Relaxed point defects in MgGeN2 (Pna21)

Each is one defect in a periodic cell, named by the atoms that it adds and removes. Nearby atoms may have rearranged, and its site needn't be the most stable one. Unless it was free, the lattice is the bulk crystal's, which may come from another functional.

Li in place of one Mg atom (Ge16LiMg15N32, charge +1), loosely relaxed in r2SCAN:
64
Lattice="-5.4975 -6.6069 5.1708 5.4975 -6.6069 5.1708 -5.4975 6.6069 5.1708" pbc="T T T"
Mg -0.481 -0.865 2.575
N -3.838 -5.067 4.329
N -0.364 -4.061 4.494
N -3.059 0.754 4.502
N -0.522 -0.986 4.645
N -3.221 -2.262 4.682
Mg 0.475 -5.787 5.21
Mg 3.25 -4.181 5.167
Mg -2.309 -4.022 5.193
Ge -4.956 -2.523 5.216
Ge 0.391 -2.506 5.229
Ge -2.281 -0.772 5.23
Mg -5.024 0.76 5.161
Mg -2.288 2.481 5.234
Ge -5.136 4.106 5.227
Li -5.136 -6.007 5.43
N -2.425 -7.33 7.104
N 3.08 -7.327 7.079
N -5.149 -2.612 7.065
N 0.322 -2.604 7.091
N -2.379 -0.691 7.094
N -5.133 3.984 7.093
N 3.309 -4.247 7.226
N 0.545 -5.691 7.294
N -2.203 -4.253 7.259
N -4.943 0.915 7.252
N -4.972 -5.708 7.427
N -2.19 2.397 7.38
Mg -3.189 -2.47 7.749
Mg 2.302 -9.086 7.78
Mg -0.449 -7.442 7.79
Ge -3.163 -5.758 7.812
Ge 2.357 -5.774 7.799
Ge -0.404 -4.152 7.811
Ge -5.907 -4.145 7.802
Mg -5.977 -0.816 7.75
Mg -0.432 -0.8 7.775
Ge -3.159 0.819 7.822
Ge -5.91 2.441 7.787
Mg -3.237 -9.097 7.852
N 0.298 -10.935 9.527
N -3.011 -5.912 9.67
N -0.326 -4.067 9.675
N -5.883 -3.971 9.666
N -3.086 0.706 9.683
N -8.823 -2.376 9.826
N -3.315 -2.348 9.822
N -0.557 -0.996 9.845
N -6.085 -0.901 9.849
N -3.27 -9.004 9.93
N -0.559 -7.688 9.866
Mg -5.029 -5.811 10.127
Mg -2.277 -4.11 10.317
Ge -5.083 -2.473 10.38
Ge -2.328 -0.843 10.385
Ge -2.347 -7.449 10.455
Ge -7.811 -1.02 10.481
N -5.013 -5.696 12.166
N -5.153 -2.588 12.244
N -2.459 -7.248 12.356
N -2.19 -4.214 12.382
Ge -5.845 -4.207 12.847
Mg -3.221 -9.101 12.894
Ge -3.31 -5.634 12.877

Li in place of one Mg atom (Ge16LiMg15N32, atomic moments summing to 0.7 μB), loosely relaxed in r2SCAN:
64
Lattice="-5.4975 -6.6069 5.1708 5.4975 -6.6069 5.1708 -5.4975 6.6069 5.1708" pbc="T T T"
N -2.2 2.374 2.082
Mg -0.456 -0.796 2.538
N -0.36 -4.019 4.491
N -3.081 0.73 4.489
N -0.541 -0.944 4.644
N -3.291 -2.342 4.661
Li -5.072 -5.778 5.213
Mg 0.462 -5.779 5.17
Mg -2.324 -4.096 5.18
Mg 3.25 -4.138 5.167
Ge -5.088 -2.462 5.2
Ge 0.402 -2.47 5.204
Ge -2.331 -0.817 5.201
Mg -5.033 0.821 5.161
Mg -2.283 2.5 5.168
Ge -5.103 4.146 5.203
N -2.42 -7.314 7.076
N 3.08 -7.312 7.071
N -5.158 -2.572 7.068
N 0.329 -2.574 7.072
N -2.402 -0.703 7.07
N -5.159 4.019 7.075
N -4.956 -5.66 7.284
N 0.544 -5.655 7.257
N -2.209 -4.233 7.257
N -4.955 0.946 7.252
N -7.707 2.373 7.253
N -2.199 2.373 7.26
Mg 2.283 -9.078 7.746
Mg -0.47 -7.409 7.749
Mg -3.209 -2.472 7.748
Mg -5.965 -0.808 7.746
Mg -3.213 -9.092 7.756
Ge -3.174 -5.763 7.787
Ge 2.344 -5.761 7.789
Ge -5.893 -4.134 7.773
Ge -0.412 -4.125 7.791
Mg -0.451 -0.789 7.774
Ge -3.156 0.84 7.789
Ge -5.908 2.476 7.79
N -0.298 -10.624 9.648
N -8.553 0.731 9.628
N -3.074 -5.885 9.66
N -5.838 -3.995 9.651
N -0.342 -4.019 9.66
N -3.094 0.727 9.656
N -3.287 -8.984 9.845
N -0.546 -7.537 9.836
N -8.8 -2.364 9.834
N -3.3 -2.337 9.835
N -6.06 -0.914 9.837
N -0.543 -0.944 9.837
Mg -5.038 -5.786 10.292
Mg -2.292 -4.105 10.327
Ge -2.343 -7.438 10.371
Ge -5.101 -2.455 10.376
Ge -7.867 -0.839 10.386
Ge -2.327 -0.809 10.374
N -2.415 -7.323 12.241
N -5.163 -2.572 12.24
N -4.956 -5.656 12.379
Mg -3.217 -9.097 12.913
Ge -3.176 -5.77 12.926
Ge -5.89 -4.133 12.96

Li in place of one Mg atom (Ge40LiMg39N80, charge -1), relaxed in r2SCAN:
160
Lattice="0 13.2137 0 5.4975 6.6069 -10.3415 -10.995 6.6069 -5.1708" pbc="T T T"
N -2.407 12.5 -13.601
N -5.162 17.237 -13.605
N -2.408 19.109 -13.603
N -5.159 23.833 -13.602
N -4.955 14.152 -13.387
N -2.207 15.584 -13.418
N -4.956 20.757 -13.421
N -2.207 22.184 -13.421
Mg -5.954 12.415 -12.971
Mg -3.216 10.732 -12.933
Mg -0.467 12.394 -12.932
Ge -3.172 14.046 -12.899
Ge -5.894 15.674 -12.9
Ge -0.414 15.687 -12.89
Mg -3.22 17.334 -12.931
Mg -5.964 19.001 -12.93
Mg -0.462 19.005 -12.925
Ge -3.16 20.653 -12.885
Ge -5.908 22.293 -12.89
Ge -0.408 22.287 -12.886
N -0.339 9.19 -11.016
N -3.072 13.927 -11.017
N 2.408 13.926 -11.019
N -5.843 15.814 -11.016
N -0.34 15.803 -11.019
N -3.091 20.538 -11.014
N 2.403 20.528 -11.019
N -5.841 22.408 -11.018
N -6.044 12.271 -10.852
N -3.293 10.847 -10.838
N 2.217 10.835 -10.832
N -0.537 12.266 -10.839
N -3.295 17.461 -10.837
N 2.201 17.457 -10.836
N -6.043 18.887 -10.839
N -0.547 18.883 -10.836
Mg -5.032 14.032 -10.373
Mg -2.286 9.096 -10.34
Mg 3.256 9.064 -10.336
Ge -5.095 10.744 -10.307
Ge 0.418 10.735 -10.304
Ge -7.837 12.379 -10.308
Ge -2.338 12.381 -10.307
Ge 3.162 12.377 -10.306
Mg 0.461 14.028 -10.347
Mg -7.785 15.703 -10.348
Mg -2.288 15.703 -10.349
Mg 3.216 15.704 -10.347
Ge 0.41 17.35 -10.305
Ge -5.097 17.353 -10.303
Ge -7.843 18.991 -10.302
Ge -2.344 18.99 -10.302
Ge 3.18 18.991 -10.306
Mg -5.04 20.639 -10.337
Mg 0.47 20.633 -10.337
Mg -7.789 22.305 -10.338
N 3.076 5.89 -8.432
N -5.161 10.627 -8.434
N 0.337 10.621 -8.433
N -7.91 12.498 -8.435
N -2.41 12.496 -8.435
N 3.083 12.497 -8.436
N -5.162 17.237 -8.43
N 0.333 17.233 -8.435
N -7.914 19.106 -8.438
N -2.414 19.107 -8.43
N -7.708 8.97 -8.257
N -4.956 14.154 -8.267
N 0.539 14.153 -8.259
N -7.707 15.58 -8.256
N -2.21 15.58 -8.259
N 3.289 15.576 -8.258
N -4.962 7.547 -8.248
N 0.536 7.546 -8.248
N -2.212 8.97 -8.25
N 3.289 8.969 -8.243
Mg -8.715 10.722 -7.755
Mg -3.217 10.727 -7.756
Mg 2.288 10.72 -7.76
Mg -5.963 12.4 -7.759
Mg -0.463 12.395 -7.763
Mg -3.217 17.333 -7.754
Mg 2.284 17.334 -7.761
Mg -0.465 19.005 -7.755
Ge -3.166 7.439 -7.713
Ge 2.341 7.438 -7.719
Ge -5.919 9.083 -7.713
Ge -0.412 9.077 -7.714
Ge -8.656 14.046 -7.72
Ge -3.159 14.045 -7.726
Ge 2.339 14.044 -7.724
Ge -5.909 15.686 -7.723
Ge -0.412 15.686 -7.722
Mg -8.715 17.339 -7.749
Mg -5.977 19.007 -7.745
Ge -8.669 20.65 -7.693
N -8.566 7.325 -5.85
N -3.087 13.93 -5.854
N 2.408 13.929 -5.857
N -5.834 15.797 -5.851
N -0.341 15.803 -5.856
N -3.096 7.321 -5.842
N 2.406 7.319 -5.846
N -5.846 9.202 -5.843
N -0.343 9.196 -5.845
N -8.58 13.933 -5.849
N 2.203 4.241 -5.674
N -0.546 5.668 -5.668
N -8.784 10.859 -5.668
N -3.291 10.851 -5.668
N 2.2 10.851 -5.672
N -6.036 12.278 -5.668
N -0.543 12.273 -5.68
N -8.792 17.45 -5.664
N -3.289 17.452 -5.666
N -6.043 18.87 -5.658
Mg -5.053 7.421 -5.171
Mg 0.462 7.423 -5.17
Mg -7.818 9.081 -5.167
Mg -2.29 9.094 -5.167
Mg -10.527 14.029 -5.169
Mg -5.031 14.029 -5.17
Mg 0.463 14.031 -5.174
Mg -7.784 15.708 -5.17
Mg -2.28 15.698 -5.163
Ge 0.406 4.133 -5.13
Ge -2.343 5.773 -5.129
Li -10.513 7.436 -5.143
Ge -10.588 10.727 -5.139
Ge -5.091 10.743 -5.132
Ge 0.405 10.745 -5.129
Ge -7.837 12.383 -5.134
Ge -2.336 12.385 -5.133
Ge -5.091 17.347 -5.131
Ge -10.597 17.364 -5.136
Ge -7.863 19.002 -5.135
N -5.153 4.011 -3.258
N 0.335 4.019 -3.266
N -2.413 5.889 -3.259
N -5.154 10.627 -3.26
N 0.332 10.634 -3.26
N -2.402 12.501 -3.265
N -4.958 7.546 -3.081
N 0.541 7.547 -3.084
N -2.208 8.97 -3.081
N -4.955 14.15 -3.084
N 0.548 14.162 -3.111
N -2.2 15.571 -3.083
Mg -3.201 4.107 -2.579
Mg -0.462 5.787 -2.58
Mg -3.204 10.733 -2.579
Ge -0.396 2.462 -2.52
Ge -3.161 7.438 -2.547
Ge -0.409 9.082 -2.543
Mg -0.447 12.427 -2.544
Ge -3.153 14.046 -2.544
N -0.328 2.593 -0.675
N -0.333 9.186 -0.676
N -0.539 5.676 -0.493
N -0.547 12.262 -0.493
